Relaxed structures: amorphous Ge29Te41S23Se7

A learned potential made each cell by melting and quenching, and DFT then relaxed it at 0 K.

A cell of the glass, with its volume free (29 Ge, 23 S, 7 Se and 41 Te atoms), relaxed in r2SCAN+rVV10:
100
Lattice="14.6193 0 0 0 14.6193 0 0 0 14.6193" pbc="T T T"
Ge 13.971 13.386 0.353
Ge 2.392 10.861 0.514
Ge 10.765 4.992 0.587
Ge 6.226 4.132 0.788
S 5.284 6.183 0.791
Se 4.073 2.927 0.966
Te 9.942 9.269 0.968
Te 8.833 0.067 1.188
Ge 3.33 5.213 1.15
Te 5.318 14.093 1.909
Te 14.15 3.569 2.094
S 13.55 8.52 2.233
Te 5.889 10.395 2.194
Te 11.994 11.924 2.442
Te 1.093 12.438 2.365
Te 9.649 2.219 2.672
Ge 11.368 8.306 2.808
Te 12.591 14.613 3.035
Te 7.422 3.817 3.118
Se 10.848 5.968 3.126
S 2.75 5.393 3.335
S 2.151 8.996 3.301
Ge 3.077 13.858 3.266
S 2.244 1.244 3.709
Te 6.024 8.095 3.659
Ge 12.952 5.082 3.884
Ge 4.066 2.69 3.989
Ge 3.509 7.404 4.041
Ge 0.092 8.487 4.122
Te 6.121 0.775 4.631
S 10.958 9.048 4.888
Ge 12.204 10.926 4.869
Te 9.145 13.408 4.855
Te 7.286 11.364 4.973
Se 3.423 12.303 5.09
S 12.223 3.436 5.248
Se 14.315 6.436 5.285
Te 14.123 14.44 5.296
Se 14.372 10.294 5.617
Ge 5.531 13.133 5.811
S 6.057 5.481 6.077
S 3.09 7.342 6.241
S 2.7 3.702 6.265
Ge 10.953 12.358 6.433
S 9.387 5.723 6.53
Te 8.476 1.878 6.745
Ge 11.132 4.384 7.016
Ge 3.988 5.431 6.951
S 2.547 0.296 7.136
Ge 7.696 4.344 7.202
Te 12.11 14.564 7.175
Te 2.541 11.232 8.016
S 5.82 13.33 8.012
Ge 2.938 2.29 8.07
S 10.26 2.716 8.222
S 5.147 2.345 8.366
Te 9.792 11.105 8.351
Te 13.05 5.248 8.514
Te 6.822 8.561 8.485
Ge 3.645 13.55 8.575
S 3.792 5.652 9.137
Te 0.498 8.115 9.269
Te 13.665 11.902 9.512
Se 1.375 2.988 9.609
Ge 5.764 6.534 9.722
Te 9.586 13.659 9.671
Te 7.63 4.61 9.887
Te 10.933 8.372 9.862
Te 2.644 9.518 10.234
Ge 5.715 2.744 10.513
Ge 13.269 9.514 10.514
Te 11.77 5.882 10.833
Ge 11.99 13.466 10.763
S 12.983 0.908 10.851
Ge 6.745 9.376 10.968
Te 3.547 14.365 11.023
S 5.308 11.132 11.131
Te 9.313 1.496 11.441
Te 6.569 0.474 11.493
Ge 2.429 2.289 11.77
S 4.322 3.733 11.874
Te 9.065 10.114 11.967
Te 5.599 7.339 12.143
Se 14.355 3.754 12.501
Ge 13.522 1.561 12.95
Te 13.634 9.413 13.131
Te 0.626 11.675 13.104
Te 11.484 12.751 13.212
Ge 5.565 11.349 13.36
Te 7.919 3.976 13.51
Ge 10.268 0.446 13.643
Te 7.96 12.183 13.636
S 0.566 0.55 14
Te 1.71 6.517 14.225
Te 3.798 13.082 14.238
S 12.46 6.401 14.328
S 11.817 1.895 14.361
Te 8.842 6.695 14.474
S 5.203 9.447 14.456
Ge 14.187 5.066 14.554

A cell of the glass, with its volume free (29 Ge, 23 S, 7 Se and 41 Te atoms), relaxed in r2SCAN+rVV10:
100
Lattice="14.6876 0 0 0 14.6876 0 0 0 14.6876" pbc="T T T"
Ge 6.393 13.601 0.09
S 5.215 2.225 0.184
Te 7.052 11.093 0.162
Te 10.511 11.968 0.339
S 8.084 0.288 0.637
Ge 5.082 4.422 0.571
S 7.087 5.292 0.91
S 14.478 11.136 1.031
S 1.709 2.965 1.105
Ge 4.201 13.925 1.416
Te 12.009 8.257 1.521
Ge 12.68 12.34 1.711
Te 1.531 7.399 1.778
S 3.267 11.929 1.834
Te 13.247 0.233 1.884
Ge 9.388 13.711 1.966
Ge 14.372 9.218 2.393
S 4.46 4.762 2.67
Te 4.836 8.408 2.716
Ge 7.093 11.155 2.757
Ge 3.053 3.058 2.912
Te 9.997 3.124 2.938
Ge 10.907 0.673 3.093
Te 13.257 3.932 3.076
Ge 4.707 10.965 3.24
Te 7.487 2.06 3.542
Ge 0.571 5.616 3.482
Te 4.078 0.756 3.663
S 11.933 11.778 3.741
S 8.202 12.849 3.667
Te 7.459 8.8 3.755
Te 10.664 6.98 3.945
Se 0.6 10.89 3.956
Te 0.419 14.4 4.525
Se 1.96 4.086 4.734
Ge 12.526 5.573 4.973
S 7.533 5.816 5.023
S 14.384 6.877 5.108
Ge 12.842 13.228 5.235
Te 10.97 0.257 5.656
Te 4.228 11.739 5.703
Te 1.92 10.234 6.042
Ge 7.153 2.121 6.131
Te 4.113 7.38 6.214
Te 9.681 9.154 6.24
Ge 9.331 6.438 6.453
Ge 6.021 5.643 6.616
S 6.767 14.627 6.572
Te 4.905 3.304 6.695
Te 1.58 14.429 7.114
S 8.965 2.909 7.207
Te 12.879 11.715 7.337
Te 13.817 2.752 7.435
Te 11.912 4.764 7.372
Te 7.515 10.328 7.526
Ge 0.692 12.1 7.697
S 1.148 8.009 8.505
Te 1.285 4.037 8.636
Te 7.443 6.27 8.74
Ge 3.394 7.691 8.669
Ge 7.077 14.55 8.786
Ge 8.229 3.753 9.197
S 4.315 9.613 9.315
S 5.397 13.129 9.328
Se 9.192 13.654 9.36
Ge 8.8 11.3 9.539
Te 12.731 8.75 9.767
S 3.865 5.896 9.933
Se 1.227 11.696 9.957
Te 6.512 2.021 10.143
Te 11.122 1.657 10.222
Ge 0.579 9.424 10.162
Te 14.342 0.579 10.405
Te 0.035 5.365 10.652
Te 2.361 0.189 10.79
S 10.979 5.976 10.825
Ge 10.045 3.921 10.998
Te 10.875 10.391 11.029
S 7.53 10.981 11.448
Ge 5.89 12.474 11.403
Ge 3.799 9.613 11.483
Te 2.883 2.714 11.792
Se 6.526 4.831 11.937
Ge 4.726 6.36 11.958
S 1.755 8.836 12.024
S 4.019 11.646 12.331
Te 10.926 0.022 12.444
Te 13.831 3.349 12.41
S 5.37 8.398 12.513
S 6.146 14.319 12.641
Ge 11.532 6.742 12.925
Te 13.629 14.582 13.039
Se 9.429 3.417 13.253
Te 12.814 9.003 13.439
Ge 8.104 5.352 13.625
Te 3.135 5.46 13.78
Te 9.272 7.603 13.901
Ge 3.061 1.935 14.244
Te 13.179 5.218 14.269
Se 2.552 14.341 14.442

A cell of the glass, with its volume free (29 Ge, 23 S, 7 Se and 41 Te atoms), relaxed in r2SCAN+rVV10:
100
Lattice="14.6411 0 0 0 14.6411 0 0 0 14.6411" pbc="T T T"
Te 1.798 1.704 0.129
Ge 10.009 9.225 0.105
Ge 10.816 12.64 0.071
S 9.919 14.586 0.608
Te 11.424 5.264 0.888
Ge 1.822 8.194 1.156
Ge 5.07 9.767 1.573
S 3.712 13.217 1.596
Ge 5.91 13.521 1.578
Te 2.732 5.766 1.685
Te 14.093 13.616 1.733
Ge 8.089 7.515 1.787
Ge 12.503 1.117 2.029
Te 14.081 8.646 2.039
S 5.916 7.764 2.271
Te 12.035 11.844 2.258
Ge 13.73 5.936 2.428
S 2.981 9.736 2.366
Se 9.934 8.955 2.471
Te 8.526 5.11 2.705
Te 6.795 11.356 2.686
S 6.379 0.665 2.835
Te 14.105 2.724 3.438
Ge 11.016 0.217 3.912
Te 2.576 1.047 4.215
Te 1.649 5.966 4.263
Se 10.05 2.369 4.449
Te 11.847 6.115 4.414
Te 8.78 13.449 4.497
Ge 5.064 0.264 4.673
Ge 12.085 3.526 4.9
Ge 7.452 5.388 5.127
Te 5.185 4.045 5.199
Te 1.146 11.604 5.235
Te 5.004 12.332 5.344
S 12.611 14.305 5.443
Te 9.837 11.175 5.48
Te 3.597 7.402 5.679
S 7.434 7.55 5.831
Te 13.306 10.55 5.936
Te 6.186 1.789 6.471
Te 14.498 8.133 6.617
S 8.934 4.664 6.697
Te 1.641 1.219 6.779
Ge 12.484 6.329 7.127
Ge 11.867 0.706 7.288
Ge 8.918 6.808 7.347
S 10.812 7.954 7.388
S 9.654 0.464 7.547
Te 12.483 3.239 7.52
Te 1.337 13.084 7.531
Te 1.09 4.486 7.563
Ge 3.094 6.064 7.89
Te 4.349 13.023 7.974
S 6.964 13.237 8.039
S 5.52 9.1 8.242
Te 9.834 11.076 8.317
Se 5.184 5.183 8.767
Ge 10.275 13.544 9.009
S 12.464 14.06 9.056
Ge 0.045 8.2 9.308
Ge 6.111 7.247 9.382
S 8.321 7.07 9.486
S 13.338 6.548 9.946
Te 2.377 7.39 10.075
Ge 7.192 13.176 10.219
Ge 5.357 9.916 10.34
Te 13.928 10.449 10.403
Te 2.843 2.652 10.544
Ge 0.461 4.976 10.482
Te 0.705 0.963 10.559
Se 5.47 0.072 10.792
Te 3.182 11.198 10.806
Te 13.187 2.782 10.912
Te 11.372 9.602 10.86
S 9.207 13.886 10.945
Se 7.253 11.019 11.185
Te 10.844 5.163 11.27
S 5.614 7.965 11.445
Te 8.313 4.516 12.137
Se 12.258 12.814 12.875
Ge 5.213 0.157 13.135
Ge 3.367 3.022 13.117
Ge 10.368 1.153 13.249
Te 3.465 5.56 13.239
Ge 12.363 6.04 13.27
Ge 3.062 10.524 13.317
Te 0.318 5.444 13.355
Te 12.333 8.813 13.493
S 1.839 8.675 13.571
Se 1.552 12.44 13.621
Ge 14.021 14.343 13.633
S 5.425 2.323 13.671
S 5.167 10.245 14.026
Te 12.762 2.138 14.148
S 9.181 11.2 14.144
S 8.4 7.758 14.214
S 6.809 13.674 14.178
Ge 3.094 14.142 14.284
Te 8.781 3.065 14.36

A cell of the glass, with its volume free (29 Ge, 23 S, 7 Se and 41 Te atoms), relaxed in r2SCAN+rVV10:
100
Lattice="14.6267 0 0 0 14.6267 0 0 0 14.6267" pbc="T T T"
S 1.886 13.032 0.12
S 0.114 1.181 0.235
Ge 14.325 13.563 0.288
Ge 8.448 7.723 0.369
S 0.42 9.586 0.398
Te 10.743 12.395 0.369
Ge 11.085 5.581 0.738
S 12.75 7.115 0.718
Te 4.625 10.249 0.834
Ge 2.132 10.958 0.914
S 7.99 3.058 1.156
S 7.99 9.715 1.298
S 11.736 3.627 1.534
Te 4.228 3.022 1.57
S 9.429 6.444 1.955
Ge 7.755 0.666 2.07
Se 0.584 4.469 2.403
S 3.597 6.905 2.426
Ge 9.802 2.97 2.54
Se 4.632 14.098 2.452
S 10.053 0.782 2.69
Ge 6.508 4.268 2.67
Te 13.235 13.152 2.652
Ge 2.908 4.799 2.87
Ge 12.833 7.686 2.873
S 0.4 8.029 3.189
S 11.581 9.484 3.379
Te 1.985 11.323 3.607
Ge 4.475 12.423 4.083
Ge 0.702 13.605 4.11
S 12.121 6.033 4.172
Te 8.37 12.815 4.259
Te 1.752 1.433 4.375
Ge 13.97 4.739 4.431
Ge 4.507 0.848 4.491
Te 6.5 10.835 4.517
Ge 4.245 6.867 4.563
Te 6.863 2.51 4.768
Te 9.196 4.135 4.773
Te 6.771 7.232 4.829
Te 12.784 2.492 5.035
S 3.573 4.773 5.027
Ge 0.662 7.726 5.372
Ge 11.635 9.284 5.623
Te 3.012 8.733 5.893
S 4.342 13.64 5.924
S 0.362 5.668 6.212
Te 8.565 0.037 6.449
Se 13.921 9.36 6.452
Te 10.307 7.284 6.634
Te 0.366 13.08 6.619
Ge 1.099 0.96 6.946
Te 11.367 11.584 6.971
Ge 6.835 7.188 7.483
Te 13.597 2.35 7.607
Te 5.782 3.509 7.952
Te 8.096 5.004 8.098
Ge 9.241 12.815 8.154
Te 4.445 7.203 8.535
Te 8.777 8.769 8.466
Te 7.041 11.493 8.485
Te 3.04 1.519 8.644
Te 3.245 11.964 8.826
Te 9.993 1.88 8.934
Ge 13.479 8.047 8.894
S 1.104 8.59 9.132
Ge 12.494 10.4 9.307
Te 6.174 14.086 9.396
S 14.1 11.904 9.769
Ge 1.34 10.649 9.9
S 0.988 4.882 10.003
Te 4.794 4.938 10.122
Te 10.519 13.875 10.151
S 12.109 4.379 10.416
Ge 1.792 2.803 10.604
Se 14.615 1.232 10.934
Te 10.556 10.932 10.929
Se 8.787 2.907 10.981
Te 4.347 13.158 11.215
Ge 13.941 5.168 11.437
Te 6.079 9.334 11.445
Te 13.416 7.73 11.949
Ge 10.79 3.579 12.064
S 1.835 10.66 12.097
Te 5.662 2.744 12.282
Te 7.087 11.657 12.624
Te 3.02 3.058 12.949
Se 11.484 1.554 13.044
Ge 13.802 2.004 13.025
Ge 1.033 8.785 12.981
Te 2.801 6.909 13.114
Te 12.759 12.419 13.076
Se 9.835 8.513 13.225
S 10.224 5.379 13.294
S 14.277 4.182 13.423
Ge 4.914 8.394 13.576
Te 5.527 0.313 13.651
Te 8.207 14.297 14.048
Ge 8.999 10.574 14.06
Te 6.324 6.369 14.461

A cell of the glass, with its volume free (29 Ge, 23 S, 7 Se and 41 Te atoms), relaxed in r2SCAN+rVV10:
100
Lattice="14.7815 0 0 0 14.7815 0 0 0 14.7815" pbc="T T T"
S 8.258 0.926 0.046
S 11.16 2.587 0.398
Te 2.284 13.145 0.354
S 3.118 8.318 0.69
Te 7.874 11.102 0.797
Te 1.635 2.395 0.854
Te 0.647 10.887 1.005
S 13.487 14.52 1.103
Ge 4.612 6.594 1.219
Ge 13.282 12.296 1.429
Te 13.159 8.656 1.545
Ge 0.861 0.045 1.64
S 6.313 3.874 1.757
Se 9.878 5.606 1.965
Te 14.139 5.756 2.241
S 5.326 0.486 2.424
Ge 0.853 3.688 3.056
Ge 11.818 5.055 3.215
Te 6.373 8.146 3.2
Te 9.215 9.007 3.328
Te 8.647 13.25 3.317
Ge 6.014 2.377 3.423
Se 4.52 11.951 3.485
Te 2.875 5.284 3.615
Se 12.6 12.139 3.691
Ge 11.925 9.796 3.814
Ge 6.109 13.678 3.812
S 1.438 14.596 3.789
Te 11.963 2.557 3.852
S 8.17 2.418 4.095
Ge 5.338 10.012 4.668
Ge 1.131 1.822 4.76
Ge 8.802 11.104 4.845
Ge 4.403 3.601 4.927
S 11.055 6.169 5.001
Te 14.076 8.748 5.084
Se 3.404 8.914 5.501
Ge 8.221 1.185 5.949
S 10.26 0.198 5.963
Ge 13.017 3.087 6.157
S 14.328 4.913 6.218
Ge 12.889 6.685 6.156
Te 6.015 14.696 6.207
Se 2.94 2.284 6.256
S 14.4 1.339 6.366
Te 6.021 5.024 6.37
Te 6.935 10.721 6.581
Te 10.8 11.188 6.559
Te 2.619 12.681 7.266
Te 9.871 8.664 7.478
Ge 2.955 10.077 7.526
Te 14.052 10.813 7.664
Ge 10.488 1.311 7.896
S 8.453 2.254 7.936
S 11.893 3.055 8.076
Te 11.977 7.268 8.518
Te 0.944 8.785 8.549
Ge 5.144 4.636 8.788
S 4.707 10.046 8.898
Te 4.444 13.704 9.096
S 4.687 2.531 9.29
S 11.003 14.472 9.34
Te 0.635 0.875 9.541
Te 3.184 6.243 9.523
Te 0.812 3.791 9.619
Te 0.337 12.418 9.775
Te 7.408 8.058 9.907
S 6.822 4.983 10.182
Ge 4.749 8.213 10.247
Te 7.478 10.83 10.348
Ge 6.631 2.672 10.612
Te 7.53 14.132 11.042
Ge 9.878 0.359 11.152
Te 10.089 11 11.163
S 10.106 2.566 11.503
Te 9.897 6.81 11.533
Te 3.607 13.253 11.629
Te 13.422 12.131 11.952
Te 1.485 0.318 12.09
S 3.949 9.222 12.102
Te 13.701 9.364 12.148
Te 1.695 4.017 12.218
S 13.575 2.02 12.49
Te 0.81 6.773 12.589
Ge 9.826 9.027 12.896
S 10.965 14.404 12.959
Ge 11.491 1.782 13.112
Te 5.116 2.065 13.234
Te 11.983 5.812 13.171
Ge 3.185 7.554 13.389
Ge 6.711 14.724 13.481
Se 4.643 5.733 13.625
S 8.212 4.52 13.685
Ge 14.27 3.677 13.912
Te 7.579 8.789 14.102
Ge 11.946 9.437 14.152
Te 5.755 12.6 14.65
Ge 7.12 2.848 14.721
Ge 10.245 4.572 14.66
Se 11.476 11.719 14.748

A cell of the glass, with its volume free (29 Ge, 23 S, 7 Se and 41 Te atoms), relaxed in r2SCAN+rVV10:
100
Lattice="14.6949 0 0 0 14.6949 0 0 0 14.6949" pbc="T T T"
Te 2.555 6.682 0.16
Te 5.653 2.222 0.348
Te 3.885 11.224 0.55
S 11.701 11.875 0.965
Ge 3.381 1.388 1.2
Te 13.654 6.071 1.268
Se 10.487 8.647 1.365
Te 7.848 10.97 1.501
S 0.605 12.312 1.584
Te 4.131 4.952 1.691
Te 9.67 0.395 1.753
Te 8.384 5.746 2.008
Se 2.242 3.243 2.174
Ge 13.344 11.565 2.448
Ge 5.487 10.34 2.456
Ge 12.342 7.94 2.588
S 5.519 8.096 2.609
Ge 10.665 12.867 2.716
S 3.503 14.325 2.666
Te 14.451 1.214 2.824
S 14.013 9.484 2.83
Ge 1.316 13.842 3.046
Ge 8.906 8.1 3.244
Te 11.471 3.615 3.538
Se 9.008 11.482 3.719
S 7.469 2.475 3.829
Ge 9.612 1.814 3.95
S 12.432 12.755 4.127
Ge 7.535 4.712 4.164
Te 1.137 6.384 4.435
S 4.801 11.257 4.416
Ge 4.919 7.692 4.731
Te 11.258 7.575 4.943
Te 2.49 8.681 5.004
Te 5.083 5.124 5.128
S 1.403 12.991 5.093
Te 4.002 1.398 5.254
Te 14.322 1.736 5.533
Ge 11.096 5.036 5.707
Te 6.178 13.945 5.957
Ge 1.73 0.288 6.123
Te 10.138 0.409 6.083
S 6.471 8.43 6.18
Ge 5.877 10.562 6.355
Te 8.593 5.205 6.455
Se 7.682 11.895 6.943
Te 0.873 5.23 6.963
Te 7.793 1.014 7.328
Se 13.724 8.759 7.433
Te 4.331 2.833 7.663
Te 12.632 4.324 7.815
Te 3.875 10.834 8.014
Ge 1.196 7.668 8.157
Te 9.719 9.545 8.367
Te 13.095 12.641 8.362
Te 1.726 14.214 8.609
Te 10.311 3.042 8.824
Te 10.858 7.145 9.092
Te 3.902 5.718 9.247
Ge 13.723 10.283 9.198
Ge 3.861 0.865 9.286
S 0.734 3.223 9.656
S 5.666 14.287 9.681
S 1.133 10.363 10.029
S 7.088 7.113 10.061
Ge 4.824 12.25 10.056
S 6.988 3.304 10.297
S 12.66 1.008 10.443
Te 0.066 6.539 10.504
Ge 6.003 5.261 10.692
Ge 10.441 10.375 10.709
Ge 12.458 13.453 10.767
Ge 9.114 3.631 11.026
Ge 9.122 7.11 11.015
Ge 0.586 1.384 11.079
Te 3.947 8.317 11.067
S 12.611 9.889 11.101
Te 9.946 12.877 11.217
S 3.541 1.843 11.313
Ge 1.865 4.487 11.258
Ge 1.307 8.598 11.448
Te 6.712 11.278 11.563
Te 2.743 12.638 11.639
Ge 11.734 1.844 12.388
S 9.482 1.859 12.376
S 9.373 5.38 12.406
Se 9.45 9.022 12.421
Se 12.63 4.023 12.563
Ge 3.857 0.043 12.696
Te 13.988 13.089 12.837
S 5.497 5.003 12.855
Ge 4.94 10.054 13.106
Ge 4.595 6.974 13.3
Te 0.163 3.042 13.356
Te 13.139 7.685 13.825
Te 6.162 14.462 13.815
Te 0.661 9.335 13.861
S 6.221 8.362 13.964
Te 12.257 0.047 14.22
S 2.207 0.501 14.19
